Relaxed structures: Pbcn W2C(101) on Fm-3m Cu(111)

2 cells of W2C(101) on 14 of Cu(111), with [10-1] along [2-31]; the film is strained by −4.6% and −4.7% in the plane and +4.3% along its normal. The learned potential PET-MAD placed the film on the substrate, for up to three pairs of terminations. DFT then relaxed up to 6 Å on each side of the interface, with the rest of the substrate held and the rest of the film rigid, and the same atoms of each slab alone.

The interface (28 C, 84 Cu and 56 W atoms), relaxed in r2SCAN+rVV10:
168
Lattice="-1.262 6.5574 0 -11.3577 -2.1858 0 0 0 38.4" pbc="T T F"
Cu -10.095 -1.462 7.239
Cu -11.357 0.724 7.239
Cu -8.833 0.724 7.239
Cu -6.309 0.724 7.239
Cu -3.785 0.724 7.239
Cu -1.261 0.724 7.239
Cu -10.095 2.909 7.239
Cu -7.571 2.909 7.239
Cu -5.047 2.909 7.239
Cu -2.523 2.909 7.239
Cu -8.833 5.095 7.239
Cu -6.309 5.095 7.239
Cu -3.785 5.095 7.239
Cu -1.261 5.095 7.239
Cu -11.358 -0.734 9.266
Cu -8.834 -0.734 9.266
Cu -6.31 -0.734 9.266
Cu -10.096 1.452 9.266
Cu -7.572 1.452 9.266
Cu -5.048 1.452 9.266
Cu -2.524 1.452 9.266
Cu -11.358 3.638 9.266
Cu -8.834 3.638 9.266
Cu -6.31 3.638 9.266
Cu -3.786 3.638 9.266
Cu -1.262 3.638 9.266
Cu -5.048 5.824 9.266
Cu -2.524 5.824 9.266
Cu -11.353 -2.184 11.299
Cu -10.091 0.002 11.299
Cu -7.567 0.002 11.299
Cu -5.043 0.002 11.299
Cu -2.519 0.002 11.299
Cu -11.353 2.188 11.299
Cu -8.829 2.188 11.299
Cu -6.305 2.188 11.299
Cu -3.781 2.188 11.299
Cu -1.257 2.188 11.299
Cu -10.091 4.374 11.299
Cu -7.567 4.374 11.299
Cu -5.043 4.374 11.299
Cu -2.519 4.374 11.299
Cu -10.057 -1.456 13.322
Cu -3.802 0.748 13.332
Cu -1.251 0.728 13.288
Cu -11.344 0.753 13.321
Cu -2.551 2.915 13.315
Cu -6.328 5.078 13.345
Cu -3.777 5.084 13.305
Cu -1.227 5.134 13.291
Cu -7.586 -1.461 13.365
Cu -6.288 0.741 13.37
Cu -8.829 0.754 13.37
Cu -10.071 2.914 13.395
Cu -7.563 2.923 13.395
Cu -5.067 2.9 13.443
Cu -1.354 3.728 15.243
Cu -11.303 -0.733 15.258
Cu -2.426 1.423 15.309
Cu -5.022 5.819 15.251
Cu -2.498 5.822 15.308
Cu -6.379 -0.728 15.35
Cu -8.842 -0.616 15.42
Cu -7.509 1.455 15.406
Cu -11.34 3.653 15.424
Cu -3.816 3.698 15.437
Cu -10.188 1.471 15.493
Cu -8.803 3.612 15.513
Cu -6.303 3.668 15.579
Cu -4.919 1.4 15.687
Cu -0.581 2.738 17.136
Cu -5.038 -0.907 17.226
Cu -2.553 -0.222 17.3
Cu -0.076 0.154 17.303
Cu -3.012 2.475 17.284
Cu -10.098 4.604 17.334
Cu -8.803 1.787 17.43
Cu -6.385 2.104 17.497
Cu -7.263 -0.122 17.959
Cu -11.028 2.552 17.954
Cu -7.826 3.892 18.033
Cu -4.784 3.931 17.958
Cu -2.141 4.494 18.257
W -10.083 -0.128 18.698
W -4.469 1.01 18.722
Cu -1.437 1.559 18.909
W -12.302 4.219 19.83
W -6.663 5.395 19.835
C -8.415 0.116 19.912
W -9.412 4.678 19.891
W -3.743 5.766 19.872
C -10.681 3.043 19.981
C -5.066 4.172 20.001
C -2.933 1.158 20.093
W -6.093 2.444 20.236
W -11.723 1.334 20.338
W -8.93 2.019 20.334
W -3.294 3.138 20.367
W -9.964 -0.299 21.59
W -7.221 0.128 21.65
W -4.368 0.824 21.643
W -1.533 1.204 21.654
C -7.499 2.137 21.821
C -1.829 3.211 21.836
C -11.103 -1.982 21.899
C -5.442 -0.889 21.922
W -10.725 3.397 22.174
W -7.952 4.078 22.204
W -5.053 4.501 22.177
W -2.263 5.165 22.193
W -11.768 1.178 23.378
W -8.858 1.638 23.395
W -6.095 2.288 23.374
W -3.183 2.732 23.399
C -10.101 0.045 23.709
C -4.434 1.141 23.741
C -9.288 3.6 23.704
C -3.608 4.696 23.699
W -11.207 -1.645 24.008
W -8.354 -0.973 23.988
W -5.526 -0.554 24.027
W -2.677 0.118 23.988
W -10.669 3.195 25.222
W -7.844 3.66 25.234
W -4.99 4.288 25.222
W -2.165 4.752 25.234
C -6.95 -0.931 25.52
C -1.271 0.162 25.52
C -11.798 1.534 25.518
C -6.119 2.627 25.518
W -10.134 0.414 25.826
W -7.338 1.032 25.812
W -4.455 1.506 25.826
W -1.659 2.124 25.812
W -11.171 -1.852 27.027
W -8.284 -1.41 27.043
W -5.492 -0.759 27.027
W -2.605 -0.317 27.043
C -8.708 0.539 27.361
C -3.029 1.632 27.361
C -10.794 3.567 27.371
C -5.115 4.66 27.371
W -11.926 1.897 27.639
W -9.073 2.51 27.598
W -6.247 2.99 27.639
W -3.394 3.603 27.598
W -10.119 0.151 28.935
W -7.271 0.592 28.898
W -4.44 1.244 28.935
W -1.592 1.685 28.898
C -7.635 2.576 29.133
C -1.956 3.669 29.133
C -11.217 -1.501 29.266
C -5.539 -0.408 29.266
W -8.001 4.552 29.343
W -2.322 5.645 29.343
W -10.824 3.927 29.492
W -5.145 5.02 29.492
W -11.701 1.563 30.486
W -6.022 2.656 30.486
W -9.011 2.262 30.611
W -3.332 3.355 30.611
W -8.43 -0.447 31.014
W -2.751 0.646 31.014
C -9.245 4.176 31.063
C -3.566 5.269 31.063
C -10.125 0.564 31.196
C -4.446 1.657 31.196

The strained slab of Pbcn W2C(101) alone (28 C and 56 W atoms), relaxed in r2SCAN+rVV10:
84
Lattice="-1.262 6.5574 0 -11.3577 -2.1858 0 0 0 25.6" pbc="T T F"
W -10.329 -0.156 6.754
W -4.65 0.937 6.754
C -10.567 2.975 7.182
C -4.888 4.068 7.182
C -8.527 0.116 7.587
C -2.848 1.209 7.587
W -12.25 4.084 7.597
W -9.367 4.641 7.606
W -6.571 5.177 7.597
W -3.688 5.734 7.606
W -9.034 2.034 8.235
W -3.355 3.127 8.235
W -11.659 1.491 8.259
W -5.98 2.583 8.259
W -9.982 -0.356 9.305
W -7.201 0.139 9.25
W -4.304 0.737 9.305
W -1.523 1.232 9.25
C -11.146 -1.994 9.632
C -5.467 -0.901 9.632
C -7.489 2.126 9.64
C -1.81 3.219 9.64
W -7.988 4.096 9.914
W -2.309 5.189 9.914
W -10.752 3.404 10.013
W -5.073 4.497 10.013
W -11.759 1.196 11.146
W -8.85 1.646 11.148
W -6.081 2.289 11.146
W -3.171 2.739 11.148
C -10.095 0.058 11.46
C -4.416 1.151 11.46
C -9.271 3.608 11.477
C -3.592 4.701 11.477
W -8.336 -0.952 11.736
W -2.657 0.141 11.736
W -11.207 -1.622 11.752
W -5.528 -0.529 11.752
W -10.659 3.207 12.981
W -7.834 3.671 12.993
W -4.98 4.3 12.981
W -2.155 4.764 12.993
C -6.939 -0.92 13.28
C -1.261 0.173 13.28
C -11.787 1.545 13.278
C -6.109 2.638 13.278
W -10.123 0.425 13.585
W -7.327 1.043 13.572
W -4.444 1.518 13.585
W -1.648 2.136 13.572
W -11.161 -1.84 14.787
W -8.273 -1.399 14.803
W -5.482 -0.747 14.787
W -2.594 -0.306 14.803
C -8.698 0.551 15.12
C -3.019 1.644 15.12
C -10.783 3.579 15.131
C -5.104 4.672 15.131
W -11.915 1.909 15.398
W -9.063 2.522 15.357
W -6.237 3.002 15.398
W -3.384 3.615 15.357
W -10.109 0.162 16.695
W -7.26 0.604 16.658
W -4.43 1.255 16.695
W -1.581 1.697 16.658
C -7.625 2.588 16.892
C -1.946 3.681 16.892
C -11.207 -1.489 17.026
C -5.528 -0.397 17.026
W -7.991 4.564 17.102
W -2.312 5.656 17.102
W -10.814 3.938 17.251
W -5.135 5.031 17.251
W -11.691 1.575 18.246
W -6.012 2.668 18.246
W -9.001 2.273 18.371
W -3.322 3.366 18.371
W -8.419 -0.435 18.773
W -2.741 0.657 18.773
C -9.235 4.188 18.823
C -3.556 5.281 18.823
C -10.115 0.576 18.956
C -4.436 1.669 18.956

The interface (28 C, 84 Cu and 56 W atoms), relaxed in r2SCAN+rVV10:
168
Lattice="-1.262 6.5574 0 -11.3577 -2.1858 0 0 0 38.4" pbc="T T F"
Cu -10.095 -1.462 7.364
Cu -11.357 0.724 7.364
Cu -8.833 0.724 7.364
Cu -6.309 0.724 7.364
Cu -3.785 0.724 7.364
Cu -1.261 0.724 7.364
Cu -10.095 2.909 7.364
Cu -7.571 2.909 7.364
Cu -5.047 2.909 7.364
Cu -2.523 2.909 7.364
Cu -8.833 5.095 7.364
Cu -6.309 5.095 7.364
Cu -3.785 5.095 7.364
Cu -1.261 5.095 7.364
Cu -11.358 -0.734 9.391
Cu -8.834 -0.734 9.391
Cu -6.31 -0.734 9.391
Cu -10.096 1.452 9.391
Cu -7.572 1.452 9.391
Cu -5.048 1.452 9.391
Cu -2.524 1.452 9.391
Cu -11.358 3.638 9.391
Cu -8.834 3.638 9.391
Cu -6.31 3.638 9.391
Cu -3.786 3.638 9.391
Cu -1.262 3.638 9.391
Cu -5.048 5.824 9.391
Cu -2.524 5.824 9.391
Cu -11.353 -2.184 11.424
Cu -10.091 0.002 11.424
Cu -7.567 0.002 11.424
Cu -5.043 0.002 11.424
Cu -2.519 0.002 11.424
Cu -11.353 2.188 11.424
Cu -8.829 2.188 11.424
Cu -6.305 2.188 11.424
Cu -3.781 2.188 11.424
Cu -1.257 2.188 11.424
Cu -10.091 4.374 11.424
Cu -7.567 4.374 11.424
Cu -5.043 4.374 11.424
Cu -2.519 4.374 11.424
Cu -10.098 -1.464 13.438
Cu -8.857 0.732 13.447
Cu -8.811 5.081 13.444
Cu -11.382 0.738 13.456
Cu -6.321 0.716 13.466
Cu -3.787 0.71 13.472
Cu -1.27 0.71 13.463
Cu -10.102 2.933 13.495
Cu -7.57 2.91 13.492
Cu -5.045 2.908 13.488
Cu -2.533 2.911 13.469
Cu -6.292 5.091 13.482
Cu -3.78 5.106 13.509
Cu -1.267 5.124 13.503
Cu -11.349 -0.752 15.434
Cu -8.801 -0.783 15.409
Cu -6.292 -0.784 15.512
Cu -7.629 1.409 15.49
Cu -5.051 1.405 15.483
Cu -2.511 1.426 15.49
Cu -10.154 1.473 15.485
Cu -3.788 3.661 15.545
Cu -1.304 3.695 15.502
Cu -8.831 3.634 15.589
Cu -6.301 3.633 15.551
Cu -11.362 3.688 15.599
Cu -5.044 5.803 15.604
Cu -2.542 5.837 15.655
Cu -9.993 -0.074 17.366
Cu -6.373 2.068 17.426
Cu -3.77 2.16 17.446
Cu -1.165 2.247 17.394
Cu -7.585 -0.18 17.491
Cu -5.12 -0.111 17.616
Cu -8.953 2.114 17.57
Cu -11.423 2.276 17.616
Cu -0.074 0.06 17.713
Cu -7.571 4.179 17.735
Cu -2.676 -0.007 17.789
Cu -10.132 4.348 17.793
Cu -5.093 4.254 17.779
Cu -2.571 4.394 17.753
C -6.074 0.093 19.561
W -10.766 0.771 19.594
C -0.415 1.206 19.555
W -5.047 1.846 19.606
W -2.306 2.202 19.639
C -8.255 3.122 19.551
W -7.881 1.181 19.673
C -2.542 4.151 19.748
W -11.414 4.373 20.131
W -8.548 5.024 20.077
W -5.721 5.485 20.094
W -2.816 6.086 20.129
W -6.737 3.3 21.238
W -1.037 4.367 21.269
W -9.469 2.626 21.356
W -3.828 3.72 21.398
C -9.937 4.586 21.577
C -4.271 5.685 21.579
C -10.752 1.035 21.665
C -5.108 2.118 21.67
W -9.018 -0.003 21.878
W -6.157 0.394 21.88
W -3.348 1.089 21.894
W -0.484 1.508 21.881
W -11.337 4.225 23.12
W -8.517 4.655 23.121
W -5.651 5.309 23.128
W -2.836 5.75 23.128
C -7.592 0.082 23.397
C -1.908 1.177 23.396
C -6.776 3.626 23.387
C -1.088 4.721 23.398
W -10.799 1.38 23.737
W -8.026 2.039 23.696
W -5.131 2.472 23.74
W -2.343 3.133 23.7
W -8.944 -0.412 24.945
W -6.149 0.205 24.933
W -3.266 0.681 24.945
W -0.47 1.298 24.933
C -9.333 1.55 25.232
C -3.654 2.643 25.232
C -11.425 4.546 25.23
C -5.746 5.639 25.23
W -9.701 3.517 25.523
W -6.876 3.981 25.537
W -4.022 4.61 25.523
W -1.197 5.074 25.537
W -10.737 1.164 26.744
W -5.058 2.257 26.744
W -7.911 1.602 26.761
W -2.232 2.695 26.761
C -8.252 3.575 27.046
C -2.573 4.668 27.046
C -6.174 0.595 27.09
C -0.495 1.688 27.09
W -7.397 -1.015 27.314
W -1.718 0.078 27.314
W -10.19 -1.633 27.357
W -4.511 -0.54 27.357
W -9.587 3.108 28.599
W -6.827 3.787 28.594
W -3.909 4.201 28.599
W -1.148 4.88 28.594
C -10.863 1.506 28.849
C -5.184 2.599 28.849
C -8.732 -1.493 28.865
C -3.053 -0.4 28.865
W -9.114 0.461 29.113
W -3.436 1.554 29.113
W -6.287 0.908 29.25
W -0.609 2.001 29.25
W -11.497 4.548 30.233
W -5.818 5.641 30.233
W -7.261 -1.322 30.334
W -1.583 -0.229 30.334
W -10.907 1.969 30.827
W -8.233 2.433 30.84
W -5.228 3.062 30.827
W -2.554 3.526 30.84
C -7.743 0.533 30.853
C -2.064 1.626 30.853
C -6.97 4.097 31.068
C -1.291 5.19 31.068

The strained slab of Pbcn W2C(101) alone (28 C and 56 W atoms), relaxed in r2SCAN+rVV10:
84
Lattice="-1.262 6.5574 0 -11.3577 -2.1858 0 0 0 25.6" pbc="T T F"
C -6.246 -0.017 6.741
C -0.567 1.076 6.741
W -10.689 0.452 7.236
W -7.957 1.113 7.227
W -5.01 1.545 7.236
W -2.278 2.206 7.227
C -8.317 3.062 7.208
C -2.639 4.155 7.208
W -8.527 4.983 7.681
W -2.849 6.076 7.681
W -11.608 4.482 7.849
W -5.929 5.575 7.849
W -6.756 3.227 8.777
W -1.077 4.32 8.777
W -9.567 2.632 8.908
W -3.888 3.725 8.908
C -10.787 1.004 9.201
C -5.108 2.097 9.201
C -9.973 4.584 9.158
C -4.295 5.677 9.158
W -9.011 -0.003 9.424
W -3.332 1.09 9.424
W -6.193 0.394 9.505
W -0.514 1.488 9.505
W -11.366 4.187 10.691
W -8.551 4.638 10.691
W -5.687 5.28 10.691
W -2.872 5.731 10.691
C -6.812 3.604 10.931
C -1.133 4.697 10.931
C -7.638 0.064 10.993
C -1.959 1.157 10.993
W -10.837 1.375 11.288
W -8.066 2.035 11.28
W -5.158 2.468 11.288
W -2.387 3.128 11.28
W -8.985 -0.428 12.513
W -6.19 0.189 12.5
W -3.307 0.665 12.513
W -0.511 1.282 12.5
C -9.374 1.535 12.799
C -3.695 2.628 12.799
C -11.466 4.53 12.797
C -5.787 5.623 12.797
W -9.742 3.501 13.091
W -6.916 3.965 13.105
W -4.063 4.594 13.091
W -1.238 5.058 13.105
W -10.778 1.149 14.312
W -7.952 1.586 14.329
W -5.099 2.242 14.312
W -2.273 2.679 14.329
C -8.293 3.56 14.614
C -2.614 4.652 14.614
C -6.215 0.58 14.658
C -0.536 1.672 14.658
W -10.231 -1.649 14.924
W -7.438 -1.031 14.882
W -4.552 -0.556 14.924
W -1.759 0.062 14.882
W -9.628 3.092 16.166
W -6.868 3.771 16.161
W -3.95 4.185 16.166
W -1.189 4.864 16.161
C -8.773 -1.509 16.433
C -3.094 -0.416 16.433
C -10.904 1.49 16.416
C -5.225 2.583 16.416
W -9.155 0.445 16.68
W -3.477 1.538 16.68
W -6.328 0.892 16.818
W -0.649 1.985 16.818
W -11.538 4.533 17.8
W -5.859 5.625 17.8
W -7.302 -1.338 17.902
W -1.624 -0.245 17.902
C -7.784 0.517 18.421
C -2.105 1.61 18.421
W -10.948 1.953 18.394
W -8.274 2.417 18.408
W -5.269 3.046 18.394
W -2.595 3.51 18.408
C -7.011 4.081 18.636
C -1.332 5.174 18.636

The interface (28 C, 84 Cu and 56 W atoms), relaxed in r2SCAN+rVV10:
168
Lattice="-1.262 6.5574 0 -11.3577 -2.1858 0 0 0 38.4" pbc="T T F"
Cu -10.095 -1.462 7.085
Cu -11.357 0.724 7.085
Cu -8.833 0.724 7.085
Cu -6.309 0.724 7.085
Cu -3.785 0.724 7.085
Cu -1.261 0.724 7.085
Cu -10.095 2.909 7.085
Cu -7.571 2.909 7.085
Cu -5.047 2.909 7.085
Cu -2.523 2.909 7.085
Cu -8.833 5.095 7.085
Cu -6.309 5.095 7.085
Cu -3.785 5.095 7.085
Cu -1.261 5.095 7.085
Cu -11.358 -0.734 9.112
Cu -8.834 -0.734 9.112
Cu -6.31 -0.734 9.112
Cu -10.096 1.452 9.112
Cu -7.572 1.452 9.112
Cu -5.048 1.452 9.112
Cu -2.524 1.452 9.112
Cu -11.358 3.638 9.112
Cu -8.834 3.638 9.112
Cu -6.31 3.638 9.112
Cu -3.786 3.638 9.112
Cu -1.262 3.638 9.112
Cu -5.048 5.824 9.112
Cu -2.524 5.824 9.112
Cu -11.353 -2.184 11.145
Cu -10.091 0.002 11.145
Cu -7.567 0.002 11.145
Cu -5.043 0.002 11.145
Cu -2.519 0.002 11.145
Cu -11.353 2.188 11.145
Cu -8.829 2.188 11.145
Cu -6.305 2.188 11.145
Cu -3.781 2.188 11.145
Cu -1.257 2.188 11.145
Cu -10.091 4.374 11.145
Cu -7.567 4.374 11.145
Cu -5.043 4.374 11.145
Cu -2.519 4.374 11.145
Cu -8.811 0.698 13.138
Cu -10.112 -1.409 13.152
Cu -11.389 0.727 13.174
Cu -6.306 0.72 13.171
Cu -3.779 0.732 13.19
Cu -1.275 0.714 13.238
Cu -10.094 2.923 13.193
Cu -7.597 2.923 13.21
Cu -5.058 2.924 13.216
Cu -2.536 2.898 13.219
Cu -8.846 5.072 13.243
Cu -6.314 5.094 13.182
Cu -3.779 5.087 13.205
Cu -1.292 5.091 13.167
Cu -10.033 1.373 15.087
Cu -11.438 3.757 15.071
Cu -6.324 -0.751 15.226
Cu -7.611 1.432 15.17
Cu -5.059 1.444 15.215
Cu -6.379 3.655 15.248
Cu -1.263 3.661 15.248
Cu -5.031 5.823 15.192
Cu -8.865 -0.774 15.29
Cu -11.39 -0.699 15.291
Cu -2.557 1.452 15.326
Cu -3.763 3.609 15.295
Cu -2.545 5.801 15.33
Cu -8.934 3.594 15.494
Cu -11.046 2.426 16.848
Cu -6.396 2.108 17.129
Cu -4.998 -0.053 17.208
Cu -7.614 -0.001 17.193
Cu -5.006 4.381 17.188
Cu -0.005 0.006 17.348
Cu -1.27 2.191 17.315
Cu -2.519 -0.011 17.383
Cu -10.089 0.184 17.387
Cu -2.518 4.305 17.49
Cu -7.647 4.483 17.464
Cu -3.972 2.155 17.551
Cu -8.83 2.323 17.79
Cu -10.141 4.553 18.033
C -7.382 1.83 19.093
W -11.615 2.235 19.144
C -1.697 3.019 19.105
C -6.407 5.333 19.074
C -12.082 4.164 19.247
W -6.057 3.375 19.277
W -8.43 0.199 19.648
W -5.627 0.686 19.582
W -11.302 -0.454 19.651
W -2.651 1.312 19.664
W -7.944 4.952 20.714
W -5.071 5.406 20.801
W -2.262 6.022 20.75
W -10.729 4.305 20.852
C -4.155 0.845 21.036
C -3.348 4.372 21.028
C -9.844 -0.264 21.109
C -9.008 3.281 21.064
W -7.387 2.15 21.334
W -1.698 3.232 21.318
W -10.238 1.698 21.394
W -4.553 2.794 21.378
W -11.203 -0.74 22.612
W -8.405 -0.101 22.612
W -5.513 0.351 22.571
W -2.746 0.976 22.599
C -6.735 -1.249 22.843
C -1.068 -0.164 22.846
C -11.609 1.235 22.877
C -5.928 2.331 22.865
W -6.228 4.321 23.139
W -11.918 3.216 23.155
W -9.088 3.635 23.209
W -3.418 4.718 23.196
W -10.191 1.256 24.431
W -7.321 1.921 24.387
W -4.516 2.345 24.421
W -1.648 3.013 24.39
C -8.433 0.236 24.7
C -2.754 1.329 24.7
C -10.525 3.236 24.702
C -4.847 4.329 24.702
W -9.651 -1.359 24.993
W -6.769 -0.884 25.007
W -3.973 -0.266 24.993
W -1.09 0.209 25.007
W -11.87 2.76 26.237
W -9.082 3.403 26.218
W -6.191 3.853 26.237
W -3.403 4.496 26.218
C -11.024 -1.839 26.523
C -5.345 -0.746 26.523
C -7.43 2.258 26.512
C -1.751 3.351 26.512
W -11.372 0.135 26.802
W -5.694 1.228 26.802
W -8.545 0.588 26.853
W -2.866 1.681 26.853
W -9.607 -1.77 28.053
W -6.755 -1.106 28.058
W -3.928 -0.677 28.053
W -1.076 -0.014 28.058
C -9.918 0.215 28.365
C -4.239 1.308 28.365
C -9.129 3.757 28.357
C -3.451 4.85 28.357
W -10.405 2.162 28.601
W -7.429 2.649 28.642
W -4.726 3.255 28.601
W -1.75 3.742 28.642
W -11.364 -0.279 29.764
W -5.685 0.814 29.764
W -8.391 0.415 29.852
W -2.712 1.508 29.852
C -11.549 1.678 30.323
C -5.87 2.771 30.323
W -11.94 3.673 30.343
W -6.261 4.766 30.343
C -6.822 -0.787 30.411
C -1.143 0.306 30.411
W -9.17 4.075 30.406
W -3.491 5.168 30.406
W -7.551 2.361 31.34
W -1.872 3.454 31.34

The strained slab of Pbcn W2C(101) alone (28 C and 56 W atoms), relaxed in r2SCAN+rVV10:
84
Lattice="-1.262 6.5574 0 -11.3577 -2.1858 0 0 0 25.6" pbc="T T F"
C -7.321 1.75 6.609
C -1.642 2.843 6.61
W -11.799 2.226 6.833
W -6.12 3.319 6.833
C -12.162 4.175 6.817
C -6.483 5.269 6.817
W -11.305 -0.465 7.272
W -5.626 0.628 7.272
W -8.39 0.232 7.379
W -2.711 1.325 7.379
W -10.778 4.31 8.45
W -7.961 4.923 8.396
W -5.099 5.403 8.45
W -2.282 6.016 8.396
C -9.066 3.274 8.609
C -3.387 4.367 8.61
C -9.895 -0.27 8.736
C -4.216 0.823 8.736
W -10.296 1.703 8.936
W -7.416 2.143 8.866
W -4.618 2.796 8.936
W -1.737 3.236 8.866
W -11.25 -0.727 10.232
W -8.461 -0.126 10.243
W -5.571 0.366 10.232
W -2.782 0.967 10.243
C -6.784 -1.262 10.485
C -1.105 -0.169 10.486
C -11.649 1.25 10.458
C -5.97 2.343 10.458
W -11.949 3.224 10.764
W -9.144 3.618 10.805
W -6.27 4.317 10.764
W -3.465 4.711 10.805
W -7.369 1.922 11.999
W -1.691 3.015 11.999
W -10.243 1.247 12.053
W -4.565 2.34 12.053
C -8.474 0.233 12.321
C -2.795 1.326 12.321
C -10.567 3.232 12.323
C -4.888 4.325 12.323
W -9.693 -1.362 12.615
W -6.81 -0.887 12.629
W -4.014 -0.269 12.615
W -1.131 0.205 12.629
W -9.124 3.399 13.84
W -3.445 4.492 13.84
W -11.911 2.756 13.858
W -6.232 3.849 13.858
C -11.066 -1.843 14.145
C -5.387 -0.75 14.145
C -7.471 2.254 14.134
C -1.792 3.347 14.134
W -11.414 0.131 14.424
W -5.735 1.224 14.424
W -8.587 0.585 14.474
W -2.908 1.677 14.474
W -9.649 -1.774 15.675
W -6.796 -1.11 15.68
W -3.97 -0.681 15.675
W -1.118 -0.017 15.68
C -9.959 0.211 15.987
C -4.28 1.304 15.987
C -9.171 3.753 15.978
C -3.492 4.846 15.978
W -10.446 2.158 16.223
W -4.767 3.251 16.223
W -7.47 2.645 16.264
W -1.792 3.738 16.264
W -11.406 -0.283 17.385
W -5.727 0.81 17.385
W -8.432 0.411 17.474
W -2.753 1.504 17.474
C -11.59 1.674 17.945
C -5.911 2.767 17.945
C -6.864 -0.791 18.033
C -1.185 0.302 18.033
W -11.982 3.669 17.964
W -9.212 4.072 18.028
W -6.303 4.762 17.964
W -3.533 5.164 18.028
W -7.592 2.357 18.961
W -1.913 3.45 18.961
